Relaxed point defects in CaTl2S4 (R-3m)

Each is one defect in a periodic cell, named by the atoms that it adds and removes. Nearby atoms may have rearranged, and its site needn't be the most stable one. Unless it was free, the lattice is the bulk crystal's, which may come from another functional.

Ca in place of one Tl atom (Ca8S28Tl13, charge -1), relaxed in r2SCAN+rVV10:
49
Lattice="-10.2213 3.5408 0 -2.0443 10.6223 0 0 -4.721 -12.8738" pbc="T T T"
Ca -8.163 2.361 -12.853
Ca -6.126 5.906 -12.857
Ca -6.142 -1.189 -12.842
Ca -2.062 5.919 -12.821
S -4.097 0.002 -11.398
S -10.21 3.547 -11.415
S -6.072 3.521 -11.434
S -2.046 3.55 -11.372
S -8.222 7.037 -11.432
S -4.106 7.154 -11.388
S -8.179 0.003 -11.349
Tl -4.075 -0.013 -8.965
Tl -10.216 3.535 -8.985
Tl -6.121 3.522 -9.007
Tl -8.172 7.056 -9.005
Tl -4.094 7.084 -8.951
Tl -8.151 -0.009 -8.907
Tl -2.041 3.504 -8.933
S -8.168 2.376 -7.854
S -6.139 5.871 -7.87
S -2.028 -1.168 -7.841
S -4.107 2.34 -7.84
S -10.2 5.885 -7.844
S -2.052 5.888 -7.812
S -8.152 9.395 -7.846
S -2.049 3.283 -5.091
S -4.306 7.215 -5.099
S -10.022 10.757 -5.084
S -4.094 -0.006 -4.994
S -10.19 3.5 -4.979
S -6.113 3.602 -4.973
S -8.236 7.084 -4.971
Ca -2.053 5.892 -4.221
Tl -4.092 2.345 -3.888
Tl -8.126 2.366 -3.865
Tl -10.259 5.855 -3.869
Tl -6.157 5.969 -3.87
Tl -4.1 9.442 -3.888
Tl -8.182 9.462 -3.883
S -2.043 5.904 -1.592
S -8.191 2.399 -1.425
S -4.112 2.352 -1.443
S -10.205 5.887 -1.428
S -6.144 5.891 -1.431
S -8.158 9.439 -1.442
S -4.084 9.471 -1.443
Ca -2.049 3.623 -0.075
Ca -4.013 7.049 -0.076
Ca -10.294 10.592 -0.079

Tl in place of one S atom (Ca7S27Tl15, charge +1), relaxed in r2SCAN+rVV10:
49
Lattice="-10.2213 3.5408 0 -2.0443 10.6223 0 0 -4.721 -12.8738" pbc="T T T"
Ca -2.116 -1.313 -12.734
Ca -4.46 2.557 -12.36
Ca -9.816 5.995 -12.346
S -8.149 -0.011 -11.451
S -4.117 0.06 -11.45
S -10.316 3.497 -11.442
S -2.011 3.473 -11.428
S -4.042 6.936 -11.399
S -6.571 3.783 -11.299
S -7.786 7.345 -11.307
Tl -8.15 -0.019 -9.006
Tl -4.108 -0.047 -8.993
Tl -10.223 3.48 -8.979
Tl -6.217 3.565 -8.866
Tl -2.044 3.559 -8.938
Tl -4.12 7.044 -8.948
Tl -8.116 7.098 -8.873
S -2.074 -1.205 -7.882
S -4.133 2.352 -7.942
S -10.194 5.877 -7.919
S -2.028 5.921 -7.861
S -8.231 2.299 -7.822
S -8.182 9.466 -7.822
S -6.11 5.892 -7.75
S -2.012 3.28 -5.298
S -9.984 10.774 -5.251
S -4.265 7.212 -5.234
S -4.109 0.002 -5.006
S -10.169 3.526 -5.005
S -6.1 3.675 -4.976
S -8.22 7.134 -4.957
Tl -2.007 5.821 -4.244
Tl -8.084 2.36 -3.998
Tl -4.036 2.398 -4.02
Tl -10.263 5.903 -3.956
Tl -4.1 9.446 -4.034
Tl -6.1 6.059 -3.894
Tl -8.241 9.518 -3.896
S -4.064 2.422 -1.552
S -10.351 5.904 -1.501
Tl -2.019 7.041 -1.506
S -3.958 9.223 -1.522
S -10.278 12.751 -1.498
S -6.013 6.011 -1.43
S -8.28 9.474 -1.433
Ca -6.14 3.585 -0.122
Ca -8.273 7.046 -0.087
Ca -6.073 10.648 -0.15
Ca -10.176 3.53 -0.032

Tl in place of one S atom (Ca7S27Tl15, charge +3), relaxed in r2SCAN+rVV10:
49
Lattice="-10.2213 3.5408 0 -2.0443 10.6223 0 0 -4.721 -12.8738" pbc="T T T"
Ca -4.191 2.479 -12.672
Ca -2.221 -1.491 -12.396
Ca -9.922 6.125 -12.411
S -10.318 3.559 -11.521
S -8.224 -0.002 -11.4
S -6.298 3.578 -11.368
S -2.003 3.56 -11.429
S -4.138 0.108 -11.343
S -4.114 6.726 -11.267
S -7.835 7.307 -11.258
Tl -8.087 0.102 -8.978
Tl -10.248 3.544 -9.043
Tl -2.124 3.452 -8.992
Tl -4.164 0.058 -8.891
Tl -6.188 3.621 -8.934
Tl -4.267 7.133 -8.867
Tl -8.21 7.124 -8.844
S -2.055 5.919 -7.99
S -2.07 -1.127 -7.87
S -8.247 2.413 -7.854
S -10.271 5.89 -7.885
S -4.16 2.426 -7.805
S -8.221 9.493 -7.76
S -6.203 5.897 -7.708
Tl -2.077 5.916 -5.326
S -2.036 3.387 -5.068
S -4.248 7.193 -5.143
S -4.037 0.044 -4.985
S -10.171 3.511 -5.018
S -6.139 3.511 -4.993
S -8.156 7.053 -5.006
S -10.081 10.681 -5.048
Tl -8.054 9.403 -3.951
Tl -10.155 5.829 -3.922
Tl -6.108 5.839 -3.886
Tl -4.038 9.475 -3.881
Tl -8.167 2.359 -3.816
Tl -4.118 2.384 -3.823
Tl -11.26 8.878 -1.998
S -6.058 5.99 -1.462
S -10.418 6.1 -1.47
S -8.43 9.427 -1.489
S -4.064 9.406 -1.456
S -4.086 2.417 -1.39
S -10.283 12.884 -1.387
Ca -6.178 10.568 -0.077
Ca -0.011 0.043 -0.015
Ca -6.163 3.633 -0.005
Ca -8.206 7.04 -0.003

Tl in place of one S atom (Ca7S27Tl15, charge -1), loosely relaxed in r2SCAN+rVV10:
49
Lattice="-10.2213 3.5408 0 -2.0443 10.6223 0 0 -4.721 -12.8738" pbc="T T T"
Ca -5.993 -1.116 -12.868
Ca -1.9 -1.216 -12.807
Ca -4.006 2.407 -12.839
Ca -5.963 5.914 -12.819
Ca -10.11 5.967 -12.813
S -8.007 0.098 -11.531
S -1.961 3.619 -11.459
S -8.033 7.118 -11.453
S -3.917 0.038 -11.431
S -10.093 3.575 -11.413
S -6.015 3.572 -11.352
S -3.937 7.079 -11.383
Tl -8.732 0.068 -9.099
Tl -4.059 -0.237 -9
Tl -10.322 3.504 -8.964
Tl -2.564 3.771 -9.05
Tl -8.246 7.022 -9.009
Tl -6.26 3.445 -8.901
Tl -3.838 6.594 -8.904
S -10.486 5.964 -8.076
S -8.279 9.442 -8.07
S -2.013 -1.463 -7.931
S -4.223 2.134 -7.872
S -6.223 5.864 -7.87
S -8.281 2.477 -7.773
Tl -10.778 8.617 -6.811
S -4.284 0.015 -5.062
S -10.414 3.646 -5.074
S -6.296 3.576 -5.074
S -4.163 7.132 -5.074
S -8.373 7.152 -5.048
S -2.303 3.632 -4.887
S -10.413 10.715 -4.812
Tl -6.277 5.948 -3.99
Tl -8.399 2.561 -3.885
Tl -10.44 5.964 -3.896
Tl -4.294 9.511 -3.934
Tl -4.37 2.344 -3.839
Tl -8.324 9.463 -3.839
Tl -2.32 6.009 -3.696
S -6.014 5.957 -1.554
S -8.028 2.4 -1.495
S -10.085 5.972 -1.504
S -3.948 9.455 -1.524
S -3.964 2.361 -1.439
S -8.054 9.53 -1.435
S -1.941 5.896 -1.334
Ca -10.072 3.612 -0.027
Ca -8.034 7.146 -0.015

Tl in place of one S atom (Ca7S27Tl15, charge -3), relaxed in r2SCAN+rVV10:
49
Lattice="-10.2213 3.5408 0 -2.0443 10.6223 0 0 -4.721 -12.8738" pbc="T T T"
Ca -8.205 2.344 -12.868
Ca -6.166 5.89 -12.855
Ca -2.035 -1.244 -12.838
Ca -4.185 2.384 -12.811
Ca -10.22 5.905 -12.756
S -8.149 -0.029 -11.58
S -4.101 -0.018 -11.464
S -2.1 3.462 -11.491
S -4.156 7.059 -11.511
S -10.225 3.494 -11.394
S -6.215 3.548 -11.389
S -8.179 7.099 -11.387
Tl -8.236 -0.257 -9.083
Tl -4.04 0.029 -9.012
Tl -2.042 3.878 -8.954
Tl -3.787 6.965 -8.967
Tl -10.169 3.498 -8.913
Tl -6.156 3.539 -8.903
Tl -8.151 7.026 -8.902
S -2.054 -1.053 -7.86
S -8.139 2.249 -7.926
S -4.136 2.33 -7.907
S -10.173 5.827 -7.891
S -6.139 5.888 -7.88
S -8.024 9.391 -7.891
Tl -1.862 6.06 -6.924
S -4.12 -0.016 -5.121
S -10.246 3.586 -5.059
S -6.209 3.587 -5.076
S -2.105 3.68 -5.003
S -8.222 7.14 -5.033
S -4.047 7.064 -4.958
S -10.219 10.662 -4.806
Tl -4.165 2.365 -3.98
Tl -10.278 5.957 -3.958
Tl -4.127 9.495 -3.969
Tl -8.214 2.48 -3.884
Tl -6.186 5.939 -3.934
Tl -8.115 9.459 -3.865
Tl -2.062 5.938 -3.653
S -8.184 2.328 -1.463
S -4.06 2.325 -1.521
S -10.221 5.875 -1.516
S -6.175 5.867 -1.487
S -4.152 9.41 -1.529
S -8.217 9.424 -1.433
S -2.082 5.906 -1.276
Ca -6.104 3.496 -0.038
Ca -2.095 10.566 -0.01

Tl in place of one S atom (Ca7S27Tl15, charge +2, atomic moments summing to 0.7 μB), loosely relaxed in r2SCAN+rVV10:
49
Lattice="-10.2213 3.5408 0 -2.0443 10.6223 0 0 -4.721 -12.8738" pbc="T T T"
Ca -2.122 -1.319 -12.704
Ca -4.472 2.56 -12.366
Ca -9.801 5.983 -12.353
S -2.004 3.466 -11.511
S -8.151 -0.007 -11.447
S -4.118 0.073 -11.441
S -10.315 3.496 -11.428
S -4.039 6.925 -11.391
S -6.568 3.788 -11.277
S -7.792 7.35 -11.291
Tl -4.106 -0.055 -8.99
Tl -8.139 -0.022 -9.009
Tl -10.216 3.466 -8.974
Tl -2.038 3.517 -9.007
Tl -4.119 7.038 -8.946
Tl -8.111 7.095 -8.865
Tl -6.205 3.566 -8.848
S -2.068 -1.211 -7.88
S -4.105 2.352 -7.944
S -10.204 5.873 -7.938
S -2.021 5.87 -7.912
S -8.224 2.294 -7.818
S -8.178 9.466 -7.814
S -6.109 5.901 -7.732
S -2.022 3.342 -5.22
S -4.229 7.18 -5.174
S -10.04 10.728 -5.18
S -4.117 0.016 -5.022
S -10.184 3.542 -5.024
S -6.108 3.649 -4.999
S -8.202 7.124 -4.983
Tl -2.024 5.847 -4.422
Tl -8.104 2.391 -3.988
Tl -4.072 2.389 -3.973
Tl -4.11 9.486 -4.025
Tl -10.226 5.9 -3.93
Tl -6.133 6.011 -3.874
Tl -8.203 9.481 -3.876
Tl -2.022 7.13 -1.647
S -4.072 2.421 -1.524
S -10.353 5.928 -1.49
S -3.958 9.239 -1.526
S -10.28 12.756 -1.497
S -6.021 6.006 -1.427
S -8.263 9.468 -1.426
Ca -6.141 3.592 -0.094
Ca -8.269 7.049 -0.062
Ca -6.074 10.65 -0.12
Ca -10.174 3.555 -0.031

Tl in place of one S atom (Ca7S27Tl15, charge -2, atomic moments summing to 0.7 μB), relaxed in r2SCAN+rVV10:
49
Lattice="-10.2213 3.5408 0 -2.0443 10.6223 0 0 -4.721 -12.8738" pbc="T T T"
Ca -6.13 5.896 -12.872
Ca -2.036 -1.231 -12.812
Ca -8.213 2.372 -12.849
Ca -4.204 2.381 -12.799
Ca -10.186 5.924 -12.771
S -8.125 -0.01 -11.585
S -2.088 3.504 -11.522
S -4.096 7.043 -11.5
S -4.099 -0.02 -11.439
S -10.236 3.536 -11.384
S -6.207 3.573 -11.363
S -8.14 7.103 -11.393
Tl -8.25 -0.309 -9.104
Tl -3.99 -0.091 -8.989
Tl -2.169 3.911 -9.03
Tl -3.996 6.705 -9.003
Tl -6.178 3.411 -8.891
Tl -10.201 3.523 -8.911
Tl -8.206 7.03 -8.922
S -1.995 -1.302 -7.922
S -8.209 2.234 -7.908
S -4.082 2.269 -7.926
S -10.31 5.917 -7.937
S -8.031 9.373 -7.875
S -6.26 5.785 -7.843
Tl -1.896 6.213 -6.869
S -4.091 0.027 -5.121
S -10.232 3.624 -5.066
S -6.164 3.604 -5.078
S -2.077 3.742 -5.007
S -8.197 7.154 -5.043
S -4.034 7.089 -4.922
S -10.2 10.659 -4.779
Tl -4.129 2.401 -3.978
Tl -10.253 6 -3.957
Tl -4.105 9.533 -3.961
Tl -8.189 2.507 -3.914
Tl -6.171 5.954 -3.908
Tl -8.075 9.463 -3.866
Tl -2.045 5.969 -3.597
S -8.156 2.329 -1.495
S -4.042 2.344 -1.527
S -10.234 5.922 -1.519
S -6.198 5.875 -1.467
S -4.122 9.403 -1.529
S -8.184 9.439 -1.437
S -2.078 5.921 -1.226
Ca -2.049 10.593 -0.072
Ca -6.094 3.503 -0.045

Tl in place of one Ca atom (Ca6S28Tl15, charge +1), relaxed in r2SCAN+rVV10:
49
Lattice="-10.2213 3.5408 0 -2.0443 10.6223 0 0 -4.721 -12.8738" pbc="T T T"
S -8.236 -0.042 -11.446
S -4.092 0.017 -11.393
S -10.242 3.542 -11.422
S -6.13 3.518 -11.413
S -2.028 3.616 -11.45
S -4.026 7.031 -11.443
S -8.152 7.101 -11.413
Tl -8.192 -0.019 -8.973
Tl -4.085 -0.01 -8.952
Tl -10.219 3.529 -8.985
Tl -6.129 3.531 -8.975
Tl -2.041 3.544 -8.981
Tl -8.175 7.075 -8.975
Tl -4.069 7.059 -8.969
S -2.038 -1.206 -7.868
S -8.18 2.34 -7.876
S -4.077 2.363 -7.863
S -10.229 5.893 -7.877
S -6.127 5.895 -7.869
S -2.043 5.886 -7.851
S -8.19 9.437 -7.863
S -4.085 -0.007 -5.024
S -10.231 3.543 -5.034
S -6.147 3.534 -5.014
S -2.047 3.538 -5.011
S -8.196 7.069 -5.023
S -4.095 7.091 -5.009
S -10.236 10.637 -5.013
Tl -8.206 2.371 -3.91
Tl -4.1 2.355 -3.91
Tl -10.235 5.883 -3.912
Tl -6.147 5.898 -3.909
Tl -2.058 5.899 -3.899
Tl -8.191 9.439 -3.931
Tl -4.089 9.45 -3.91
S -4.103 2.337 -1.472
S -6.127 5.922 -1.471
S -2.017 5.898 -1.463
S -8.165 9.43 -1.49
S -8.233 2.414 -1.438
S -10.231 5.836 -1.44
S -4.017 9.486 -1.438
Ca -2.071 3.544 -0.001
Tl -10.216 3.551 -0.006
Ca -6.11 3.556 -0.01
Ca -8.179 7.09 -0.004
Ca -4.078 7.076 -0.008
Ca -10.19 10.621 -0.007
Ca -6.144 10.605 0
